Relaxed structures: MoRh6Ga

In MoRh6Ga, a fraction x of the Rh atoms was replaced by Co. Every composition used one cell of 8 atoms with 6 of these sites, and the atoms and the lattice relaxed.

MoCoRh5Ga (Pmmm), relaxed in PBEsol:
{"group": "Pmmm", "cell": {"a": 3.713, "b": 5.31, "c": 5.382}, "sites": [["Co", "1e", 0, 0.5, 0], ["Ga", "1g", 0, 0.5, 0.5], ["Mo", "1a", 0, 0, 0], ["Rh", "1c", 0, 0, 0.5], ["Rh", "4v", 0.5, 0.2528, 0.2435]]}

MoCo4Rh2Ga (P4/mmm), relaxed in PBEsol:
{"group": "P4/mmm", "cell": {"a": 5.159, "c": 3.587}, "sites": [["Co", "4k", 0.2449, 0.2449, 0.5], ["Ga", "1c", 0.5, 0.5, 0], ["Mo", "1a", 0, 0, 0], ["Rh", "2f", 0, 0.5, 0]]}

MoCo4Rh2Ga (P4/mmm), relaxed in HSE06:
{"group": "P4/mmm", "cell": {"a": 5.135, "c": 3.617}, "sites": [["Co", "4k", 0.2433, 0.2433, 0.5], ["Ga", "1c", 0.5, 0.5, 0], ["Mo", "1a", 0, 0, 0], ["Rh", "2f", 0, 0.5, 0]]}

MoCo5RhGa (Pmmm), spin-polarized, relaxed in PBEsol:
{"group": "Pmmm", "cell": {"a": 3.534, "b": 5.04, "c": 5.135}, "sites": [["Co", "1e", 0, 0.5, 0], ["Co", "4v", 0.5, 0.2548, 0.2398], ["Ga", "1g", 0, 0.5, 0.5], ["Mo", "1a", 0, 0, 0], ["Rh", "1c", 0, 0, 0.5]]}

MoCo6Ga (P4/mmm), relaxed in PBEsol:
{"group": "P4/mmm", "cell": {"a": 4.988, "c": 3.505}, "sites": [["Co", "2f", 0, 0.5, 0], ["Co", "4k", 0.2497, 0.2497, 0.5], ["Ga", "1c", 0.5, 0.5, 0], ["Mo", "1a", 0, 0, 0]]}

MoCo6Ga (P4/mmm), relaxed in HSE06:
{"group": "P4/mmm", "cell": {"a": 4.975, "c": 3.506}, "sites": [["Co", "2f", 0, 0.5, 0], ["Co", "4k", 0.2493, 0.2493, 0.5], ["Ga", "1c", 0.5, 0.5, 0], ["Mo", "1a", 0, 0, 0]]}
